Relaxed structures: In0.1875Al0.625Ga0.1875As0.25Sb0.75/In0.0625Ga0.9375Sb on Al0.8125Ga0.1875Sb(001)

Each layer is strained to the substrate's lattice, and an alloy is one quasirandom cell.

Bulk In0.1875Al0.625Ga0.1875As0.25Sb0.75, strained in its (001) plane (10 Al, 4 As, 3 Ga, 3 In and 12 Sb atoms), relaxed in r2SCAN+rVV10:
32
Lattice="8.7031 0 0 0 8.7031 0 0 0 12.0913" pbc="T T T"
In 8.686 0 0.732
Al 4.472 4.376 0.844
In 8.595 4.358 0.806
Al 4.369 8.682 0.761
Sb 2.249 4.367 2.342
As 6.442 4.377 2.354
Sb 2.233 8.671 2.382
Sb 6.463 8.682 2.383
Al 6.486 2.299 3.718
Al 6.588 6.406 3.809
Al 2.211 2.19 3.862
Ga 2.108 6.491 3.928
As 8.649 6.412 5.245
Sb 8.65 2.28 5.253
Sb 4.391 6.511 5.344
Sb 4.405 2.191 5.367
Ga 8.605 4.442 6.793
In 8.594 8.607 6.771
Al 4.466 4.365 6.885
Al 4.476 8.69 6.866
Sb 2.167 4.378 8.255
As 6.535 4.375 8.267
Sb 2.253 8.68 8.336
As 6.443 8.692 8.344
Al 6.492 2.194 9.614
Al 6.485 6.519 9.624
Al 2.206 2.21 9.801
Ga 2.222 6.492 9.824
Sb 8.649 2.199 11.149
Sb 8.659 6.512 11.144
Sb 4.404 2.209 11.337
Sb 4.407 6.498 11.32

A superlattice of the two layers (15 Al, 6 As, 26 Ga, 7 In and 42 Sb atoms), relaxed in r2SCAN:
96
Lattice="8.7031 0 0 0 8.7031 0 0 0 36.501" pbc="T T T"
In 0.018 8.701 0.729
In 8.624 4.353 0.817
Al 4.348 8.668 0.798
Al 4.46 4.382 0.894
Sb 2.249 4.368 2.389
As 6.46 4.378 2.36
Sb 2.231 8.663 2.424
Sb 6.481 8.678 2.369
Al 6.492 2.293 3.716
Al 6.597 6.408 3.814
Al 2.213 2.185 3.89
Ga 2.105 6.488 3.964
Sb 8.647 2.276 5.261
As 8.645 6.413 5.264
Sb 4.416 2.188 5.373
Sb 4.402 6.512 5.354
Ga 8.603 4.438 6.798
In 8.597 8.61 6.782
Al 4.471 4.363 6.889
Al 4.481 8.69 6.872
Sb 2.169 4.374 8.256
As 6.537 4.372 8.267
Sb 2.257 8.68 8.34
As 6.446 8.691 8.346
Al 6.494 2.192 9.606
Al 6.49 6.517 9.615
Al 2.205 2.208 9.803
Ga 2.221 6.49 9.824
Sb 8.643 2.197 11.145
Sb 8.653 6.514 11.142
Sb 4.412 2.208 11.323
Sb 4.417 6.499 11.304
In 8.666 0.002 12.823
Al 4.382 8.682 12.83
Al 4.484 4.376 12.909
In 8.582 4.357 12.891
Sb 2.261 4.367 14.382
As 6.429 4.375 14.447
Sb 2.243 8.669 14.425
Sb 6.447 8.683 14.49
Al 6.469 2.305 15.826
Al 2.217 2.19 15.885
Al 6.576 6.399 15.91
Ga 2.122 6.488 15.956
Sb 8.68 2.289 17.287
As 8.688 6.405 17.268
Sb 4.351 6.502 17.437
Sb 4.36 2.199 17.453
Ga 0 4.451 18.823
In 8.671 8.601 18.766
Ga 4.363 8.693 18.93
Ga 4.338 4.361 18.976
Sb 2.134 4.377 20.424
Sb 6.555 4.381 20.414
Sb 2.212 8.689 20.441
Sb 6.474 8.687 20.483
Ga 2.149 2.183 21.926
Ga 6.54 2.196 21.936
Ga 2.175 6.529 21.965
Ga 6.519 6.517 21.979
Sb 4.343 2.187 23.434
Sb 8.699 2.174 23.471
Sb 4.344 6.522 23.483
Sb 8.702 6.534 23.48
Ga 4.349 0.013 24.977
Ga 8.7 0.004 24.994
Ga 4.347 4.343 24.969
Ga 8.702 4.352 24.986
Sb 2.173 0.005 26.508
Sb 6.524 0.006 26.508
Sb 2.187 4.349 26.485
Sb 6.511 4.349 26.487
Ga 2.185 2.19 28.013
Ga 6.516 2.188 28.018
Ga 2.186 6.515 28.008
Ga 6.515 6.518 28.012
Sb 4.348 2.171 29.546
Sb 0.002 2.256 29.505
Sb 0.001 6.449 29.507
Sb 4.348 6.533 29.546
Ga 4.355 4.351 31.048
In 0.017 0.005 31.138
Ga 4.341 0.001 31.074
Ga 8.701 4.348 31.108
Sb 2.211 4.348 32.596
Sb 6.494 4.345 32.604
Sb 2.299 0.004 32.736
Sb 6.412 0.007 32.687
Ga 6.47 6.509 34.14
Ga 2.256 2.226 34.191
Ga 6.455 2.194 34.171
Ga 2.241 6.478 34.174
Sb 8.699 2.201 35.561
Sb 8.694 6.502 35.555
Sb 4.366 2.211 35.828
Sb 4.372 6.486 35.766
